Relaxed structures from a DFT study of Al(N(CH3)2)F2 adsorbed on Al-terminated γ-TiAl(110)

They can include metastable forms and reference structures, such as a clean host or a free molecule. Learned potentials proposed many of the starting structures, and made any amorphous part.

A slab (Al49C2F2H6NTi36), relaxed in rev-vdW-DF2 with the first 48 atoms held:
96
Lattice="12.1905 0 0 -4.0635 11.2331 0 0 0 25" pbc="T T F"
Al 0 1.404 6
Al 4.064 1.404 6
Al 8.127 1.404 6
Al 0 4.212 6
Al 4.064 4.212 6
Al 8.127 4.212 6
Al 0 7.021 6
Al 4.064 7.021 6
Al 8.127 7.021 6
Al 0 9.829 6
Al 4.064 9.829 6
Al 8.127 9.829 6
Ti 2.032 0 7.404
Ti 6.095 0 7.404
Ti 10.159 0 7.404
Ti 2.032 2.808 7.404
Ti 6.095 2.808 7.404
Ti 10.159 2.808 7.404
Ti -2.032 5.617 7.404
Ti 2.032 5.617 7.404
Ti 6.095 5.617 7.404
Ti -2.032 8.425 7.404
Ti 2.032 8.425 7.404
Ti 6.095 8.425 7.404
Al 0 1.404 8.808
Al 4.064 1.404 8.808
Al 8.127 1.404 8.808
Al 0 4.212 8.808
Al 4.064 4.212 8.808
Al 8.127 4.212 8.808
Al 0 7.021 8.808
Al 4.064 7.021 8.808
Al 8.127 7.021 8.808
Al 0 9.829 8.808
Al 4.064 9.829 8.808
Al 8.127 9.829 8.808
Ti 2.032 0 10.212
Ti 6.095 0 10.212
Ti 10.159 0 10.212
Ti 2.032 2.808 10.212
Ti 6.095 2.808 10.212
Ti 10.159 2.808 10.212
Ti -2.032 5.617 10.212
Ti 2.032 5.617 10.212
Ti 6.095 5.617 10.212
Ti -2.032 8.425 10.212
Ti 2.032 8.425 10.212
Ti 6.095 8.425 10.212
Al -0.002 1.41 11.631
Al 4.064 1.406 11.626
Al 8.131 1.392 11.64
Al 0 4.22 11.635
Al 4.061 4.225 11.636
Al 8.126 4.205 11.629
Al 8.127 7.015 11.636
Al -0.007 9.825 11.618
Al 4.072 9.825 11.649
Al 8.129 9.829 11.639
Al -0.002 7.02 11.651
Al 4.065 7.025 11.652
Ti 2.021 0.014 13.001
Ti 2.051 2.821 13.029
Ti 6.08 2.795 13.031
Ti 10.156 2.806 13.041
Ti 2.022 11.219 13.049
Ti -2.027 5.619 13.052
Ti 2.005 5.638 13.094
Ti 6.112 5.616 13.059
Ti -2.055 8.409 13.052
Ti 2.016 8.419 13.074
Ti 6.137 8.431 13.08
Ti 6.137 11.225 13.085
Al 0.006 4.2 14.35
Al 8.114 4.172 14.338
Al -0.023 9.846 14.296
Al 0.018 1.427 14.353
Al 4.052 1.399 14.353
Al 8.123 1.389 14.353
Al 4.067 4.22 14.361
Al 4.076 7.029 14.386
Al 4.073 9.825 14.373
Al 8.02 6.944 14.471
Al 8.166 9.87 14.499
Al 0.039 7.022 14.6
Al -2.164 8.185 15.721
F 8.669 7.052 16.258
F -3.093 9.592 16.346
N -0.63 7.358 16.564
H -1.569 5.456 16.744
H 0.48 9.16 16.846
C -0.9 6.111 17.317
C 0.277 8.209 17.364
H 0.045 5.571 17.504
H 1.246 7.703 17.52
H -1.373 6.333 18.289
H -0.165 8.438 18.349

A slab (Al49C2F2H6NTi36), relaxed in rev-vdW-DF2 with the first 48 atoms held:
96
Lattice="12.1905 0 0 -4.0635 11.2331 0 0 0 25" pbc="T T F"
Al 0 1.404 6
Al 4.064 1.404 6
Al 8.127 1.404 6
Al 0 4.212 6
Al 4.064 4.212 6
Al 8.127 4.212 6
Al 0 7.021 6
Al 4.064 7.021 6
Al 8.127 7.021 6
Al 0 9.829 6
Al 4.064 9.829 6
Al 8.127 9.829 6
Ti 2.032 0 7.404
Ti 6.095 0 7.404
Ti 10.159 0 7.404
Ti 2.032 2.808 7.404
Ti 6.095 2.808 7.404
Ti 10.159 2.808 7.404
Ti -2.032 5.617 7.404
Ti 2.032 5.617 7.404
Ti 6.095 5.617 7.404
Ti -2.032 8.425 7.404
Ti 2.032 8.425 7.404
Ti 6.095 8.425 7.404
Al 0 1.404 8.808
Al 4.064 1.404 8.808
Al 8.127 1.404 8.808
Al 0 4.212 8.808
Al 4.064 4.212 8.808
Al 8.127 4.212 8.808
Al 0 7.021 8.808
Al 4.064 7.021 8.808
Al 8.127 7.021 8.808
Al 0 9.829 8.808
Al 4.064 9.829 8.808
Al 8.127 9.829 8.808
Ti 2.032 0 10.212
Ti 6.095 0 10.212
Ti 10.159 0 10.212
Ti 2.032 2.808 10.212
Ti 6.095 2.808 10.212
Ti 10.159 2.808 10.212
Ti -2.032 5.617 10.212
Ti 2.032 5.617 10.212
Ti 6.095 5.617 10.212
Ti -2.032 8.425 10.212
Ti 2.032 8.425 10.212
Ti 6.095 8.425 10.212
Al 8.128 1.414 11.648
Al 0.002 4.213 11.626
Al 4.063 4.21 11.632
Al 8.126 4.202 11.641
Al 0.003 7.022 11.631
Al 4.066 7.022 11.63
Al 8.122 7.018 11.63
Al -0.002 9.833 11.633
Al 4.064 9.839 11.634
Al 8.13 9.833 11.629
Al 0.008 1.399 11.652
Al 4.053 1.398 11.651
Ti 2.027 2.803 13.046
Ti 2.039 5.62 13.03
Ti 6.1 5.614 13.037
Ti 10.145 5.62 13.033
Ti -2.033 8.415 13.02
Ti 2.046 8.431 13.042
Ti 6.084 8.43 13.039
Ti 6.096 0.015 13.062
Ti 10.16 0.017 13.058
Ti 6.055 2.801 13.085
Ti 10.201 2.806 13.08
Ti -2.034 11.227 13.113
Al 0 4.253 14.332
Al 0.006 7.027 14.349
Al 0.021 9.801 14.336
Al 8.109 9.803 14.319
Al 8.134 1.416 14.39
Al 4.059 4.237 14.353
Al 8.127 4.208 14.363
Al 4.067 7.024 14.354
Al 8.119 7.022 14.357
Al 4.067 9.84 14.369
Al 4.104 1.426 14.526
Al -0.042 1.439 14.589
Al 2.038 0.162 15.91
F 3.491 1.247 16.303
N 0.509 1.246 16.51
H 1.6 3.07 16.623
H 7.391 10.781 16.853
F -1.853 10.17 17.061
C 0.867 2.498 17.21
C 11.733 0.494 17.343
H -0.029 3.128 17.361
H 10.81 1.083 17.486
H 1.306 2.279 18.198
H -0.022 0.256 18.326

A slab (Al49C2F2H6NTi36), relaxed in rev-vdW-DF2 with the first 48 atoms held:
96
Lattice="12.1905 0 0 -4.0635 11.2331 0 0 0 25" pbc="T T F"
Al 0 1.404 6
Al 4.064 1.404 6
Al 8.127 1.404 6
Al 0 4.212 6
Al 4.064 4.212 6
Al 8.127 4.212 6
Al 0 7.021 6
Al 4.064 7.021 6
Al 8.127 7.021 6
Al 0 9.829 6
Al 4.064 9.829 6
Al 8.127 9.829 6
Ti 2.032 0 7.404
Ti 6.095 0 7.404
Ti 10.159 0 7.404
Ti 2.032 2.808 7.404
Ti 6.095 2.808 7.404
Ti 10.159 2.808 7.404
Ti -2.032 5.617 7.404
Ti 2.032 5.617 7.404
Ti 6.095 5.617 7.404
Ti -2.032 8.425 7.404
Ti 2.032 8.425 7.404
Ti 6.095 8.425 7.404
Al 0 1.404 8.808
Al 4.064 1.404 8.808
Al 8.127 1.404 8.808
Al 0 4.212 8.808
Al 4.064 4.212 8.808
Al 8.127 4.212 8.808
Al 0 7.021 8.808
Al 4.064 7.021 8.808
Al 8.127 7.021 8.808
Al 0 9.829 8.808
Al 4.064 9.829 8.808
Al 8.127 9.829 8.808
Ti 2.032 0 10.212
Ti 6.095 0 10.212
Ti 10.159 0 10.212
Ti 2.032 2.808 10.212
Ti 6.095 2.808 10.212
Ti 10.159 2.808 10.212
Ti -2.032 5.617 10.212
Ti 2.032 5.617 10.212
Ti 6.095 5.617 10.212
Ti -2.032 8.425 10.212
Ti 2.032 8.425 10.212
Ti 6.095 8.425 10.212
Al 8.126 1.395 11.648
Al 0.003 4.208 11.633
Al 4.06 4.208 11.629
Al 8.127 4.203 11.634
Al -0.003 7.019 11.631
Al 4.069 7.023 11.63
Al 8.125 7.019 11.63
Al -0.001 9.829 11.626
Al 4.065 9.839 11.64
Al 8.128 9.832 11.632
Al 0.01 1.41 11.651
Al 4.056 1.409 11.653
Ti 2.036 0.005 13.046
Ti 2.032 5.626 13.02
Ti 6.107 5.611 13.04
Ti 10.145 5.611 13.042
Ti -2.039 8.422 13.03
Ti 2.045 8.421 13.033
Ti 6.09 8.428 13.037
Ti 6.054 0.003 13.08
Ti 10.198 0.007 13.085
Ti 2.034 2.814 13.114
Ti 6.095 2.792 13.058
Ti 10.158 2.793 13.061
Al -0.02 4.241 14.336
Al 4.081 4.239 14.319
Al -0.005 7.014 14.35
Al 0.001 9.789 14.333
Al 8.12 1.393 14.39
Al 8.124 4.202 14.369
Al 4.071 7.019 14.356
Al 8.124 7.018 14.354
Al 4.063 9.833 14.363
Al 8.131 9.805 14.354
Al -0.04 1.382 14.526
Al 4.107 1.37 14.589
Al 2.027 2.645 15.91
F 0.574 1.56 16.303
N 3.557 1.563 16.51
H -1.602 10.975 16.629
H 4.807 3.259 16.85
F 1.855 3.87 17.062
C 3.199 0.311 17.212
C 4.525 2.315 17.342
H 0.031 10.913 17.358
H 5.445 1.723 17.49
H 2.766 0.532 18.202
H 4.087 2.558 18.323

A slab (Al49C2F2H6NTi36), relaxed in rev-vdW-DF2 with the first 48 atoms held:
96
Lattice="12.1905 0 0 -4.0635 11.2331 0 0 0 25" pbc="T T F"
Al 0 1.404 6
Al 4.064 1.404 6
Al 8.127 1.404 6
Al 0 4.212 6
Al 4.064 4.212 6
Al 8.127 4.212 6
Al 0 7.021 6
Al 4.064 7.021 6
Al 8.127 7.021 6
Al 0 9.829 6
Al 4.064 9.829 6
Al 8.127 9.829 6
Ti 2.032 0 7.404
Ti 6.095 0 7.404
Ti 10.159 0 7.404
Ti 2.032 2.808 7.404
Ti 6.095 2.808 7.404
Ti 10.159 2.808 7.404
Ti -2.032 5.617 7.404
Ti 2.032 5.617 7.404
Ti 6.095 5.617 7.404
Ti -2.032 8.425 7.404
Ti 2.032 8.425 7.404
Ti 6.095 8.425 7.404
Al 0 1.404 8.808
Al 4.064 1.404 8.808
Al 8.127 1.404 8.808
Al 0 4.212 8.808
Al 4.064 4.212 8.808
Al 8.127 4.212 8.808
Al 0 7.021 8.808
Al 4.064 7.021 8.808
Al 8.127 7.021 8.808
Al 0 9.829 8.808
Al 4.064 9.829 8.808
Al 8.127 9.829 8.808
Ti 2.032 0 10.212
Ti 6.095 0 10.212
Ti 10.159 0 10.212
Ti 2.032 2.808 10.212
Ti 6.095 2.808 10.212
Ti 10.159 2.808 10.212
Ti -2.032 5.617 10.212
Ti 2.032 5.617 10.212
Ti 6.095 5.617 10.212
Ti -2.032 8.425 10.212
Ti 2.032 8.425 10.212
Ti 6.095 8.425 10.212
Al -0.006 1.404 11.637
Al 4.056 1.406 11.641
Al 8.137 1.415 11.645
Al -0.004 4.212 11.647
Al 4.055 4.21 11.642
Al 8.136 4.207 11.646
Al 0.006 7.027 11.622
Al 4.062 7.016 11.633
Al 8.123 7.011 11.633
Al 0.002 9.835 11.633
Al 4.065 9.837 11.632
Al 8.124 9.821 11.624
Ti 10.157 0.001 13.039
Ti -2.022 5.619 13.043
Ti -2.032 8.414 13.027
Ti 2.052 8.438 13.031
Ti 6.079 8.422 13.034
Ti 6.102 0.014 13.058
Ti 2.004 2.808 13.061
Ti 6.08 2.809 13.067
Ti 10.208 2.812 13.128
Ti 2.016 5.622 13.057
Ti 6.09 5.603 13.059
Ti -2.049 11.223 13.052
Al 0.023 7.07 14.321
Al 8.13 9.784 14.332
Al 4.038 1.402 14.377
Al 8.122 1.412 14.379
Al 4.033 4.21 14.381
Al 8.123 4.212 14.373
Al 4.058 7.019 14.361
Al 8.117 7.014 14.353
Al -0.001 9.834 14.351
Al 4.067 9.837 14.369
Al 0.075 1.317 14.456
Al 0.066 4.292 14.552
Al 10.45 2.741 15.931
F 11.658 1.378 16.241
N -0.456 4.131 16.481
H -1.991 5.605 16.464
H 1.247 2.918 16.911
F 9.274 2.587 17.134
C -1.136 5.295 17.084
H -0.446 6.156 17.167
C 0.67 3.736 17.36
H 1.349 4.595 17.505
H -1.504 5.044 18.093
H 0.303 3.409 18.347

A slab (Al49C2F2H6NTi36), relaxed in rev-vdW-DF2 with the first 48 atoms held:
96
Lattice="12.1905 0 0 -4.0635 11.2331 0 0 0 25" pbc="T T F"
Al 0 1.404 6
Al 4.064 1.404 6
Al 8.127 1.404 6
Al 0 4.212 6
Al 4.064 4.212 6
Al 8.127 4.212 6
Al 0 7.021 6
Al 4.064 7.021 6
Al 8.127 7.021 6
Al 0 9.829 6
Al 4.064 9.829 6
Al 8.127 9.829 6
Ti 2.032 0 7.404
Ti 6.095 0 7.404
Ti 10.159 0 7.404
Ti 2.032 2.808 7.404
Ti 6.095 2.808 7.404
Ti 10.159 2.808 7.404
Ti -2.032 5.617 7.404
Ti 2.032 5.617 7.404
Ti 6.095 5.617 7.404
Ti -2.032 8.425 7.404
Ti 2.032 8.425 7.404
Ti 6.095 8.425 7.404
Al 0 1.404 8.808
Al 4.064 1.404 8.808
Al 8.127 1.404 8.808
Al 0 4.212 8.808
Al 4.064 4.212 8.808
Al 8.127 4.212 8.808
Al 0 7.021 8.808
Al 4.064 7.021 8.808
Al 8.127 7.021 8.808
Al 0 9.829 8.808
Al 4.064 9.829 8.808
Al 8.127 9.829 8.808
Ti 2.032 0 10.212
Ti 6.095 0 10.212
Ti 10.159 0 10.212
Ti 2.032 2.808 10.212
Ti 6.095 2.808 10.212
Ti 10.159 2.808 10.212
Ti -2.032 5.617 10.212
Ti 2.032 5.617 10.212
Ti 6.095 5.617 10.212
Ti -2.032 8.425 10.212
Ti 2.032 8.425 10.212
Ti 6.095 8.425 10.212
Al -0.001 1.402 11.631
Al 4.067 1.407 11.629
Al 8.125 1.402 11.631
Al -0.001 4.214 11.631
Al 4.063 4.223 11.641
Al 8.128 4.212 11.626
Al 4.064 7.011 11.648
Al -0.002 9.822 11.632
Al 4.063 9.819 11.634
Al 8.131 9.825 11.629
Al -0.009 7.026 11.65
Al 8.136 7.026 11.653
Ti 2.043 0.008 13.02
Ti 2.04 2.807 13.035
Ti 6.083 2.809 13.035
Ti 10.161 2.804 13.03
Ti -2.033 5.621 13.045
Ti 2.039 11.228 13.04
Ti 6.08 11.227 13.041
Ti 1.989 5.623 13.084
Ti 6.135 5.619 13.081
Ti -2.034 8.43 13.113
Ti 2.034 8.408 13.062
Ti 6.096 8.409 13.058
Al -0.002 1.396 14.35
Al 8.125 4.175 14.332
Al 0.024 9.852 14.336
Al 8.113 9.858 14.318
Al 4.068 1.404 14.358
Al 8.125 1.4 14.352
Al -0.005 4.184 14.354
Al 4.063 4.218 14.363
Al 4.069 7.009 14.39
Al 4.063 9.819 14.37
Al 0.039 6.995 14.527
Al 8.084 6.987 14.587
Al -2.027 8.261 15.91
F -0.574 7.177 16.305
N 8.635 7.175 16.509
H 9.734 5.356 16.622
H 7.385 8.87 16.855
F -1.858 9.488 17.06
C 8.995 5.923 17.207
C 7.666 7.923 17.343
H 8.101 5.288 17.352
H 6.745 7.331 17.486
H 9.428 6.141 18.198
H 8.102 8.162 18.327
